Relaxed structures: amorphous SiO2/HfO2 with an oxide layer of 50% Nb and 50% Pa

Each slab has the added oxide between SiO2 below and HfO2 above. Learned potentials melted, quenched and relaxed it. DFT then relaxed only its middle, for up to 12 steps.

A slab (Hf24Nb4O116Pa4Si24), relaxed in r2SCAN:
172
Lattice="10.5 0 0 0 10.5 0 0 0 30" pbc="T T F"
O 1.223 1.496 5.523
O 0.797 4.043 5.516
O 8.543 4.627 5.492
O 10.306 6.548 5.514
O 3.434 2.932 5.807
O 5.775 4.204 5.753
O 0.224 9.252 5.851
Si 10.056 5 5.996
Si 1.808 2.898 6.132
Si 1.114 0.074 6.304
Si 7.151 4.893 6.316
O 6.842 6.506 6.348
O 2.092 7.518 6.344
Si 0.482 7.724 6.396
O 2.669 10.062 6.357
Si 4.738 3.371 6.71
O 4.549 8.046 6.654
Si 3.081 8.616 6.992
Si 5.918 7.465 7.285
O 5.706 2.26 7.48
O 10.038 4.964 7.627
O 0.391 0.531 7.672
O 1.788 3.089 7.769
O 7.397 4.171 7.762
O 6.677 8.809 7.767
O 8.363 1.619 7.857
O 4.088 4.281 7.906
O 0.072 7.45 7.971
Si 7.131 2.637 8.247
Si 9.507 0.617 8.48
Si 2.647 4.184 8.642
O 1.87 5.605 8.631
O 5.611 6.534 8.577
O 2.691 8.867 8.557
O 8.942 9.605 8.584
Si 0.286 5.98 8.652
Si 7.537 9.067 9.112
O 7.755 7.542 9.691
O 6.969 2.708 9.842
Si 6.381 6.731 10.027
O 9.764 0.935 10.094
O 2.784 3.667 10.147
O 10.185 5.961 10.114
Si 2.929 8.697 10.119
O 6.826 9.936 10.297
O 4.233 9.624 10.396
O 6.537 5.27 10.636
O 3.163 7.134 10.575
Si 7.219 3.858 10.948
O 1.747 9.364 11.005
O 8.79 4.049 11.216
O 5.761 7.708 11.212
Si 5.585 9.332 11.187
Si 9.861 5.242 11.51
Si 9.998 0.871 11.706
O 3.855 1.73 12.075
O 0.718 1.833 12.063
O 0.66 4.57 12.14
Pa 2.315 3.281 12.153
Si 2.974 6.763 12.174
O 6.509 3.249 12.275
O 8.561 1.212 12.494
O 9.2 6.348 12.467
O 1.377 7.114 12.461
O 10.31 9.982 12.619
O 5.465 10.228 12.592
O 3.429 5.325 12.709
Nb 1.623 8.94 12.9
O 3.474 8.108 12.959
Si 4.09 0.584 13.163
Pa 6.843 1.734 13.575
O 7.968 8.344 13.588
O 2.734 10.382 13.599
Si 8.337 6.748 13.746
O 7.136 5.683 13.863
O 2.607 3.329 14.244
O 4.816 1.345 14.446
O 0.696 8.643 14.645
O 5.298 4.057 14.69
Pa 9.295 9.518 14.757
O 7.752 3.214 14.966
Si 6.765 4.596 15.01
Nb 3.452 4.791 15.1
O 7.674 0.548 15.172
O 1.857 5.852 15.242
O 9.126 6.777 15.17
O 4.382 6.622 15.567
O 10.218 0.686 15.886
O 4.798 9.898 15.986
O 2.301 1.538 16.522
O 7.02 5.174 16.472
Hf 4.345 1.249 16.603
O 6.74 7.983 16.586
Nb 4.868 8.115 16.555
O 3.487 3.99 16.748
Pa 1.129 7.183 16.685
Hf 8.202 1.917 16.783
O 9.564 8.649 16.78
Si 0.75 1.485 16.912
O 2.702 8.605 16.876
O 6.13 2.17 17.074
Hf 8.233 6.739 17.093
O 10.211 2.755 17.153
O 10.079 5.775 17.544
O 2.186 6.121 18.05
O 8.363 0.495 18.251
O 4.194 0.294 18.407
O 0.741 0.64 18.362
O 4.573 8.043 18.437
O 8.091 3.062 18.491
O 4.833 5.516 18.633
O 7.805 5.451 18.673
O 0.95 8.503 18.737
Hf 9.722 9.453 18.706
Hf 6.198 3.997 18.844
Hf 2.969 4.448 18.781
Hf 9.799 4.214 18.929
Hf 2.865 9.192 18.91
O 8.537 7.911 19.002
O 4.29 2.902 19.079
O 1.308 3.342 19.29
Hf 8.004 1.397 20.145
Hf 4.742 1.226 20.164
Hf 0.891 1.542 20.233
Nb 4.575 6.764 20.198
O 6.382 2.551 20.271
Hf 7.857 6.567 20.321
O 9.677 2.556 20.36
O 2.727 0.351 20.496
O 6.165 7.669 20.521
O 3.202 8.031 20.466
O 9.822 10.481 20.541
O 6.37 0.095 20.591
O 3.195 5.239 20.612
O 9.597 5.307 20.571
O 6.312 5.137 20.651
O 1.065 1.205 22.295
O 4.572 1.202 22.29
O 8.077 1.202 22.29
O 1.075 6.457 22.304
O 4.581 6.456 22.296
O 8.076 6.455 22.299
O 1.072 3.931 22.493
O 4.575 3.928 22.481
O 8.075 3.927 22.49
O 1.07 9.177 22.496
O 4.571 9.176 22.489
O 8.075 9.174 22.491
Hf 2.826 5.047 22.78
Hf 6.325 5.045 22.778
Hf 9.823 5.046 22.786
Hf 2.821 10.294 22.779
Hf 6.324 10.29 22.773
Hf 9.821 10.294 22.779
Hf 1.071 2.458 23.88
Hf 4.573 2.459 23.872
Hf 8.072 2.454 23.876
Hf 1.072 7.71 23.889
Hf 4.574 7.707 23.883
Hf 8.073 7.707 23.886
O 2.821 1.167 24.247
O 6.324 1.163 24.242
O 9.819 1.163 24.253
O 2.826 3.607 24.302
O 6.32 3.604 24.302
O 9.821 3.606 24.31
O 2.831 6.415 24.254
O 6.324 6.412 24.255
O 9.822 6.414 24.261
O 2.822 8.858 24.31
O 6.323 8.856 24.306
O 9.821 8.858 24.314

A slab (Hf24Nb4O116Pa4Si24), relaxed in r2SCAN:
172
Lattice="10.5 0 0 0 10.5 0 0 0 30" pbc="T T F"
O 5.078 5.465 5.349
O 4.267 8.167 5.295
O 4.216 2.88 5.424
O 3.462 0.288 5.538
O 9.48 2.924 5.736
O 1.594 2.156 5.818
O 6.843 3.628 5.788
O 1.657 8.867 5.934
Si 5.261 3.991 6.049
Si 5.203 6.975 5.975
Si 3.259 9.254 6.046
Si 3.172 1.799 6.095
O 6.788 7.422 6.077
O 10.28 0.239 6.171
O 8.656 5.58 6.258
O 9.494 8.159 6.307
Si 0.085 1.847 6.367
Si 8.335 3.964 6.362
Si 8.275 7.118 6.739
Si 0.212 9.227 6.658
O 4.516 6.729 7.414
O 3.715 9.208 7.616
O 3.427 1.845 7.706
O 4.916 3.97 7.661
O 8.313 3.641 7.943
O 0.013 2.103 7.968
O 0.502 9.185 8.276
O 8.092 7.309 8.359
Si 3.869 7.798 8.414
Si 4.4 2.756 8.634
Si 9.313 2.744 8.837
O 2.362 7.375 8.842
O 5.733 1.923 9.029
Si 1.039 8.089 9.37
O 10.428 6.912 9.478
O 8.272 1.71 9.643
Si 8.885 7.282 9.781
O 4.603 7.899 9.811
O 3.562 3.149 9.908
O 10.069 3.599 10.031
Si 6.752 1.595 10.267
O 2.982 5.606 10.578
O 8.134 6.106 10.596
O 8.968 8.652 10.684
O 5.442 5.758 10.773
O 1.441 8.676 10.824
O 6.387 0.119 10.922
Si 4.141 6.728 10.852
Si 3.105 4.096 11.09
O 6.498 2.768 11.408
Si 6.816 6.284 11.487
Si 0.099 3.791 11.563
O 1.737 3.541 11.704
O 6.516 7.854 11.659
O 10.393 5.291 12.13
O 3.568 7.519 12.109
Si 6.419 9.434 12.09
O 4.213 3.917 12.31
Si 2.166 8.357 12.253
Si 9.162 8.964 12.317
O 9.998 2.66 12.532
Si 5.92 3.803 12.51
O 6.827 5.155 12.658
O 10.281 10.029 12.745
O 7.805 9.669 12.86
O 2.609 9.78 12.88
O 9.246 7.482 13.009
O 5.186 9.402 13.103
O 1.276 7.37 13.158
Si 10.458 6.43 13.299
O 4.5 1.184 13.604
Si 3.923 10.179 13.752
O 5.774 3.299 14.017
Pa 10.161 1.276 14.136
Hf 3.467 2.847 14.231
O 7.999 1.592 14.26
O 1.836 1.712 14.581
O 10.413 5.734 14.741
Nb 6.345 1.684 15.092
O 5.891 7.322 15.113
O 3.29 4.502 15.254
O 3.55 9.839 15.303
O 10.295 3.008 15.669
O 10.441 10.422 15.714
O 6.199 10.498 15.743
O 4.322 2.317 15.949
O 8.477 7.946 16.102
O 8.207 4.825 16.227
O 3.118 7.175 16.294
Hf 4.682 8.321 16.275
Nb 10.313 4.683 16.395
Hf 7.106 6.507 16.417
O 6.976 2.301 16.745
Pa 1.961 0.591 16.924
Nb 3.701 4.069 17.056
O 1.587 4.924 17.052
Nb 9.671 8.888 17.151
O 5.584 4.544 17.271
O 10.357 6.765 17.432
O 1.14 8.958 17.429
O 5.611 7.124 17.643
O 8.52 10.305 17.613
O 5.294 9.638 17.832
Hf 6.725 0.548 17.907
Hf 1.978 6.985 17.856
O 0.512 1.336 18.018
O 2.875 2.678 18
Hf 7.527 3.884 18.06
O 9.587 4.267 18.303
O 7.604 5.957 18.543
O 3.061 0.173 18.578
O 3.544 5.292 18.689
O 9.14 8.297 18.945
O 5.238 1.807 19.014
O 3.319 7.989 18.966
O 7.838 2.071 19.103
Hf 9.576 6.228 19.295
Hf 5.454 6.077 19.402
O 1.095 6.14 19.744
Hf 4.587 9.285 19.665
O 6.388 4.182 19.855
O 6.622 10.401 19.962
Hf 2.93 1.712 20.062
O 6.108 7.895 20.15
Pa 10.176 1.812 20.163
O 1.495 3.234 20.295
O 1.261 0.656 20.479
Hf 2.543 5.014 20.558
Hf 7.947 8.807 20.58
Pa 6.268 2.167 20.688
O 4.076 6.337 20.926
O 4.13 0.254 21.001
O 4.052 3.277 20.979
O 9.14 3.312 21.027
O 8.938 7.01 21.018
O 9.074 10.461 21.005
O 2.532 1.681 22.659
O 7.781 1.678 22.66
O 2.532 5.179 22.661
O 7.779 5.18 22.661
O 2.531 8.68 22.658
O 7.782 8.676 22.658
O 5.059 1.68 22.86
O 10.312 1.677 22.859
O 5.059 5.183 22.859
O 10.309 5.175 22.86
O 5.06 8.681 22.857
O 10.31 8.678 22.857
Hf 3.949 3.431 23.144
Hf 9.198 3.426 23.145
Hf 3.948 6.932 23.144
Hf 9.199 6.927 23.144
Hf 3.949 10.429 23.144
Hf 9.2 10.428 23.144
Hf 1.288 1.676 24.247
Hf 6.534 1.679 24.246
Hf 1.285 5.175 24.247
Hf 6.534 5.18 24.247
Hf 1.284 8.676 24.245
Hf 6.537 8.678 24.245
O 2.583 3.427 24.617
O 7.829 3.428 24.616
O 2.583 6.93 24.618
O 7.833 6.931 24.618
O 2.583 10.428 24.617
O 7.832 10.431 24.616
O 0.141 3.425 24.672
O 5.389 3.432 24.672
O 0.142 6.926 24.669
O 5.392 6.932 24.671
O 0.141 10.426 24.671
O 5.391 10.429 24.671

A slab (Hf24Nb4O116Pa4Si24), relaxed in r2SCAN:
172
Lattice="10.5 0 0 0 10.5 0 0 0 30" pbc="T T F"
O 6.141 0.869 5.267
O 5.346 5.989 5.445
O 4.824 8.987 5.388
O 6.362 3.542 5.493
O 8.602 1.873 5.554
O 3.577 0.885 5.887
Si 7.016 2.098 5.894
Si 4.957 0.007 5.995
O 0.947 1.643 6.028
O 10.083 3.88 6.017
O 1.465 5.712 6.121
O 9.335 6.486 6.078
Si 5.143 7.518 6.055
Si 9.977 2.309 6.363
Si 5.979 4.816 6.423
O 6.708 7.78 6.535
Si 10.425 5.354 6.573
Si 2.174 0.802 6.708
O 1.809 9.721 6.679
O 3.753 7.246 6.918
Si 7.979 6.825 6.953
O 7.331 5.355 7.142
Si 2.366 6.455 7.272
O 6.782 2.084 7.506
O 5.356 10.391 7.592
O 5.014 4.557 7.704
O 1.222 7.476 7.817
O 9.706 1.882 7.909
Si 1.21 9.049 8.027
O 10.347 5.186 8.188
O 2.41 1.189 8.304
O 8.545 7.534 8.273
O 10.334 9.829 8.302
Si 6.513 0.741 8.363
O 2.702 5.34 8.399
O 7.905 10.429 8.382
Si 9.359 0.531 8.743
Si 4.13 4.897 9.02
O 2.184 9.287 9.286
Si 2.487 0.319 9.692
Si 10.419 5.487 9.81
Si 8.366 7.44 9.848
O 6.193 1.161 9.871
O 4.007 3.575 9.96
O 4.673 6.087 10.002
O 9.334 0.989 10.293
O 8.902 5.959 10.265
O 0.87 6.75 10.272
O 3.879 0.262 10.435
O 6.883 7.854 10.351
O 9.318 8.565 10.531
O 1.38 0.86 10.711
O 0.423 4.233 10.706
Si 5.248 0.726 11.096
Si 10.46 0.963 11.442
Si 4.036 3.369 11.592
Si 4.39 6.188 11.623
Si 1.514 7.357 11.632
Si 6.464 8.418 11.827
O 2.795 6.369 11.853
O 5.904 9.946 11.861
O 4.931 2.054 11.974
O 2.511 3.181 12.074
Si 9.415 8.686 12.139
O 2.083 8.799 12.085
Si 0.942 3.626 12.152
O 4.709 4.71 12.243
O 5.312 7.361 12.296
O 0.039 2.27 12.37
O 10.109 10.157 12.376
O 0.041 7.561 12.616
O 7.888 8.453 12.691
O 0.749 4.587 13.423
Pa 1.446 8.993 14.273
O 2.098 7.045 14.43
O 9.995 9.434 14.919
O 2.827 10.438 15.058
Pa 1.509 5.242 15.439
O 3.016 3.907 15.704
O 1.731 8.686 16.427
O 9.098 1.531 16.451
O 0.001 6.377 16.456
Hf 8.946 9.991 16.497
O 0.733 3.575 16.745
O 7.929 8.229 16.692
O 6.941 10.456 16.707
O 6.561 3.382 16.811
O 5.867 6.607 16.831
O 4.551 9.102 16.937
Nb 3 10.121 16.931
O 4.203 1.428 17.164
Hf 2.713 2.891 17.432
O 1.738 0.992 17.554
Pa 9.312 3.201 17.637
O 2.205 6.025 17.635
Nb 6.341 8.521 17.596
Hf 6.151 1.512 17.749
Nb 6.046 4.994 17.666
O 4.283 4.4 18.029
O 8.039 5.227 18.095
Pa 0.738 7.456 18.122
O 10.098 9.394 18.07
O 2.172 9.098 18.843
O 7.898 2.288 18.886
O 5.968 10.19 18.911
O 10.367 2.027 19.03
O 4.441 7.29 19.222
O 7.016 7.742 19.182
O 2.206 3.586 19.263
Hf 0.658 0.201 19.429
O 5.484 2.166 19.576
Hf 3.404 5.599 19.566
O 6.106 5.168 19.72
O 9.648 4.291 19.794
O 9.507 7.097 19.878
Nb 8.215 5.563 19.997
O 1.754 6.741 20.085
O 2.415 0.782 20.157
O 9.239 0.184 20.384
Hf 5.711 0.366 20.776
Hf 9.076 2.35 20.769
Hf 5.715 7.736 20.842
Hf 2.585 8.454 20.844
Hf 2.428 2.545 20.973
O 3.899 4.213 21.045
Hf 8.996 8.79 21.034
O 0.619 9.108 20.966
Hf 5.744 3.438 21.099
O 4.384 9.365 21.079
O 7.722 4.085 21.231
O 7.062 9.379 21.265
O 7.235 1.625 21.521
O 0.483 1.943 21.516
O 3.937 6.828 21.537
O 7.506 6.787 21.509
O 4.25 1.689 21.615
O 2.235 2.854 23.142
O 5.743 2.851 23.141
O 9.242 2.851 23.144
O 2.235 8.103 23.139
O 5.743 8.101 23.136
O 9.241 8.1 23.139
O 2.243 0.328 23.333
O 5.745 0.326 23.335
O 9.245 0.324 23.334
O 2.243 5.577 23.334
O 5.745 5.575 23.328
O 9.246 5.573 23.335
Hf 0.493 1.445 23.627
Hf 3.995 1.443 23.625
Hf 7.495 1.442 23.626
Hf 0.493 6.694 23.625
Hf 3.995 6.692 23.62
Hf 7.496 6.692 23.622
Hf 2.243 4.11 24.725
Hf 5.746 4.109 24.721
Hf 9.245 4.107 24.728
Hf 2.243 9.359 24.723
Hf 5.744 9.355 24.722
Hf 9.244 9.356 24.724
O 0.493 2.818 25.098
O 3.993 2.818 25.093
O 7.494 2.815 25.097
O 3.997 5.258 25.149
O 0.491 8.067 25.095
O 3.994 8.066 25.088
O 7.493 8.064 25.091
O 0.495 0.009 25.153
O 3.994 0.007 25.152
O 7.495 0.005 25.153
O 0.496 5.26 25.155
O 7.493 5.258 25.151

A slab (Hf24Nb4O116Pa4Si24), relaxed in r2SCAN:
172
Lattice="10.5 0 0 0 10.5 0 0 0 30" pbc="T T F"
O 1.266 4.502 5.348
O 9.204 5.132 5.525
O 0.423 7.21 5.457
O 2.024 1.841 5.674
O 6.231 4.824 5.713
O 1.295 9.807 5.741
O 7.524 7.031 5.782
Si 0.225 5.643 5.913
O 9.134 9.117 5.896
O 6.347 9.361 5.863
O 3.734 3.728 6.057
Si 7.704 5.474 6.12
Si 2.143 3.384 6.177
Si 0.193 8.676 6.181
Si 7.675 8.526 6.343
O 3.873 10.435 6.265
Si 2.305 0.413 6.407
Si 4.957 4.532 6.742
Si 5.14 9.681 6.938
O 4.251 5.845 7.38
O 0.579 5.734 7.506
O 1.551 3.405 7.719
O 7.866 5.01 7.668
O 4.654 8.32 7.677
O 0.396 8.59 7.773
O 2.048 0.667 7.991
O 5.615 3.677 7.958
O 7.579 8.41 7.969
O 5.914 10.472 8.14
O 7.849 2.363 8.408
Si 7.139 3.821 8.488
Si 4.088 7.032 8.467
Si 1.022 4.642 8.631
O 2.556 7.418 8.818
Si 7.001 9.549 8.963
Si 1.189 8.236 9.121
O 8.266 0.003 9.319
O 10.032 4.671 9.505
Si 2.247 0.482 9.556
O 5.001 6.625 9.698
Si 7.924 1.497 9.805
O 3.817 0.699 9.871
O 2.019 5.059 9.856
O 1.677 9.533 9.88
O 7.413 4.319 10.016
O 1.243 1.432 10.344
O 0.62 7.251 10.318
O 6.633 8.833 10.364
O 6.43 1.399 10.534
Si 8.75 5.168 10.453
O 8.203 6.72 10.626
O 9.148 2.01 10.725
Si 4.927 0.994 11.033
Si 1.695 6.228 11.018
Si 4.683 6.296 11.245
Si 0.12 1.847 11.409
Si 7.225 7.754 11.448
O 4.678 4.704 11.473
O 3.146 6.816 11.488
O 4.266 2.242 11.844
O 0.819 3.267 11.828
O 9.124 4.781 11.986
O 5.87 7.034 12.068
O 4.834 10.238 12.059
O 1.109 5.601 12.431
O 1.948 9.225 12.398
Si 0.006 4.381 12.702
O 7.954 8.458 12.721
O 10.418 1.064 12.792
Pa 3.654 3.766 13.04
Nb 3.313 9.824 13.216
O 4.093 5.554 13.828
O 2.707 0.965 13.88
O 7.701 1.874 14.095
O 10.229 3.674 14.115
Si 8.152 8.808 14.317
O 4.951 2.352 14.525
O 3.564 8.603 14.689
O 9.13 10.059 14.659
Pa 9.757 1.586 14.757
O 6.701 9.174 14.989
Si 6.504 2.289 15.078
O 2.584 3.664 15.073
O 8.857 7.53 15.061
Hf 4.439 6.818 15.349
O 6.777 3.806 15.532
Hf 3.229 1.764 15.711
O 6.352 6.599 15.702
O 0.639 5.656 15.884
O 1.333 1.056 16.245
O 6.549 1.277 16.382
O 2.642 6.836 16.383
O 4.06 0.087 16.467
O 4.413 5.143 16.55
Nb 9.838 6.745 16.501
O 0.487 8.473 16.614
Nb 2.323 4.823 16.747
Hf 5.963 9.781 16.696
O 9.286 2.097 16.771
Nb 6.585 5.135 16.85
O 8.409 5.446 16.922
Pa 2.394 9.005 16.895
O 4.704 8.173 17.194
O 3.323 2.664 17.48
O 0.964 3.781 17.499
Hf 0.904 1.866 18.109
O 6.406 3.542 18.183
O 7.241 9.634 18.183
O 9.908 6.813 18.384
Pa 7.689 1.841 18.502
O 2.293 0.252 18.628
O 2.806 5.403 18.59
O 6.055 5.959 18.681
O 2.576 8.171 18.845
O 9.782 0.927 18.93
O 5.752 0.873 19.017
Hf 4.288 6.933 18.983
Hf 3.942 1.81 19.296
O 1.974 2.71 19.731
O 7.78 3.064 20.135
O 4.83 8.487 20.094
Hf 6.368 4.503 20.206
Hf 6.522 9.527 20.158
O 4.503 3.41 20.263
Hf 9.656 6.809 20.293
O 8.259 8.441 20.331
Hf 2.534 4.514 20.395
O 0.456 8.457 20.397
Hf 2.397 9.592 20.388
Hf 9.668 10.016 20.422
O 3.926 0.464 20.802
O 7.836 0.484 20.77
O 0.857 5.682 20.795
O 7.891 5.779 20.797
O 4.223 5.862 20.756
O 0.933 0.406 20.91
O 2.596 4.506 22.472
O 6.099 4.498 22.475
O 9.596 4.501 22.473
O 6.097 9.748 22.477
O 2.591 9.752 22.472
O 9.587 9.752 22.476
O 2.596 1.776 22.674
O 6.096 1.773 22.681
O 9.594 1.777 22.676
O 2.594 7.028 22.658
O 6.093 7.022 22.666
O 9.591 7.026 22.662
Hf 0.843 0.662 22.962
Hf 4.344 0.662 22.968
Hf 7.845 0.659 22.969
Hf 0.842 5.911 22.95
Hf 4.342 5.909 22.956
Hf 7.843 5.907 22.956
Hf 2.596 3.248 24.058
Hf 6.098 3.244 24.062
Hf 9.598 3.247 24.06
Hf 2.592 8.492 24.051
Hf 6.094 8.49 24.056
Hf 9.592 8.491 24.054
O 0.845 4.537 24.423
O 4.343 4.535 24.428
O 7.848 4.535 24.43
O 0.839 9.781 24.427
O 4.339 9.78 24.43
O 7.841 9.778 24.436
O 0.847 2.096 24.489
O 4.345 2.096 24.494
O 7.847 2.094 24.497
O 0.844 7.341 24.478
O 4.34 7.34 24.482
O 7.843 7.338 24.483

A slab (Hf24Nb4O116Pa4Si24), relaxed in r2SCAN:
172
Lattice="10.5 0 0 0 10.5 0 0 0 30" pbc="T T F"
O 4.432 2.27 5.268
O 1.666 3.479 5.385
O 6.175 0.134 5.553
O 9.395 3.806 5.612
O 7.003 2.709 5.686
O 8.606 9.774 5.937
Si 5.783 1.675 5.995
Si 3.135 2.977 6.001
O 7.207 5.324 6.228
O 6.801 7.912 6.21
Si 0.353 3.848 6.336
Si 7.929 3.869 6.339
O 0.163 8.031 6.26
Si 7.053 9.508 6.38
O 0.58 0.2 6.494
O 3.737 4.37 6.566
O 2.503 6.864 6.713
Si 10.016 9.482 6.677
O 2.725 1.775 7.007
O 0.433 5.36 6.953
Si 6.63 6.561 7.115
Si 0.928 6.899 7.166
Si 3.577 5.791 7.312
O 5.041 6.431 7.404
Si 1.262 1.297 7.496
O 0.365 2.667 7.483
O 5.627 1.62 7.63
O 8.175 3.65 7.925
O 6.676 9.743 7.953
O 9.646 9.429 8.245
O 7.392 6.573 8.56
Si 6.426 0.661 8.687
O 2.892 5.455 8.743
O 0.65 7.372 8.721
O 1.536 0.612 8.925
O 7.923 1.244 8.95
Si 7.902 2.833 9.252
Si 10.043 8.341 9.386
O 6.494 3.33 9.966
O 5.799 0.489 10.119
Si 7.517 6.948 10.119
O 9.043 7.351 10.139
Si 3.076 6.128 10.26
Si 1.942 0.678 10.526
O 8.779 3.462 10.533
O 4.432 7.003 10.461
O 3.456 1.22 10.692
O 0.087 9.094 10.676
O 1.984 7.187 10.842
O 6.651 8.132 10.774
O 0.852 1.748 11.037
O 7.258 5.663 11.04
Si 7.275 4.083 11.198
O 3.073 4.778 11.158
Si 4.775 0.541 11.361
Si 5.228 7.962 11.547
O 2.117 9.856 11.514
Si 1.281 8.465 11.576
O 4.686 9.47 11.813
Pa 10.441 3.127 12.284
O 0.134 5.26 12.417
O 5.245 1.513 12.573
O 7.126 3.639 12.682
Si 2.968 4.417 12.728
O 9.283 1.452 12.831
O 1.958 3.208 12.984
O 5.303 7.173 12.97
O 0.816 7.832 13.007
O 4.413 4.256 13.425
O 2.459 5.79 13.486
Si 0.847 6.262 13.507
Nb 5.722 2.758 13.983
Si 8.888 1.792 14.365
O 9.741 3.219 14.499
O 7.324 2.01 14.636
O 3.23 7.964 14.731
Pa 4.6 6.332 14.822
O 0.294 5.954 14.966
O 4.856 1.927 15.322
O 6.077 4.572 15.269
O 1.379 10.421 15.303
O 9.289 0.703 15.444
O 1.549 3.39 16.109
Nb 2.294 8.884 16.071
Hf 10.232 4.46 16.24
O 3.533 5.464 16.312
O 6.232 6.793 16.467
O 8.378 5.093 16.578
Si 6.786 5.232 16.62
O 3.346 0.017 16.655
Pa 1.446 1.337 16.848
O 0.728 8.236 16.849
O 6.633 10.144 17.015
Hf 8.412 0.873 17.238
Hf 4.995 1.038 17.219
O 6.85 2.26 17.33
O 9.792 2.66 17.277
O 3.465 2.468 17.52
O 3.35 8.116 17.471
O 10.359 0.151 17.68
Hf 2.711 4.272 17.666
O 6.146 4.657 18.02
O 0.707 4.773 18.108
Pa 6.685 8.523 18.589
Hf 10.43 8.827 18.66
O 8.447 9.774 18.669
O 4.829 9.821 18.836
O 1.91 9.927 18.859
O 1.358 2.089 19.023
O 8.665 7.335 18.961
O 5.28 1.766 19.122
O 8.453 1.771 19.209
Nb 6.745 3.108 19.152
O 4.988 7.314 19.214
O 1.51 7.5 19.307
Hf 10.128 3.125 19.361
Nb 3.245 8.434 19.377
O 8.315 4.264 19.549
O 3.133 4.992 19.567
O 5.713 4.009 20.441
Hf 1.605 0.643 20.537
Hf 8.712 6.002 20.539
O 6.775 9.639 20.525
O 10.336 9.85 20.473
Hf 8.505 0.325 20.644
Hf 5.012 0.498 20.641
Hf 4.965 5.788 20.577
Hf 1.502 5.91 20.561
O 0.002 4.607 20.672
O 3.334 9.66 20.867
O 10.286 1.825 21.049
O 6.824 6.701 20.971
O 3.315 1.685 21.086
O 6.838 1.691 21.104
O 3.292 7.013 21.087
O 10.311 7.073 21.124
O 1.559 0.578 22.715
O 5.06 0.582 22.715
O 8.566 0.578 22.716
O 1.558 5.828 22.716
O 5.056 5.83 22.714
O 8.566 5.829 22.716
O 1.558 3.106 22.911
O 5.055 3.109 22.908
O 8.556 3.106 22.913
O 1.555 8.356 22.915
O 5.054 8.357 22.912
O 8.552 8.355 22.914
Hf 3.306 1.994 23.199
Hf 6.804 1.996 23.2
Hf 10.307 1.993 23.199
Hf 3.304 7.245 23.201
Hf 6.803 7.245 23.202
Hf 10.304 7.243 23.202
Hf 1.558 4.579 24.3
Hf 5.055 4.58 24.299
Hf 8.559 4.58 24.3
Hf 1.556 9.83 24.301
Hf 5.055 9.831 24.3
Hf 8.556 9.829 24.301
O 3.305 0.625 24.671
O 6.807 0.625 24.67
O 10.307 0.623 24.673
O 3.308 3.434 24.725
O 6.804 3.435 24.724
O 10.307 3.433 24.723
O 3.305 5.876 24.673
O 6.807 5.874 24.671
O 10.308 5.874 24.675
O 3.306 8.685 24.726
O 6.801 8.683 24.728
O 10.303 8.683 24.725
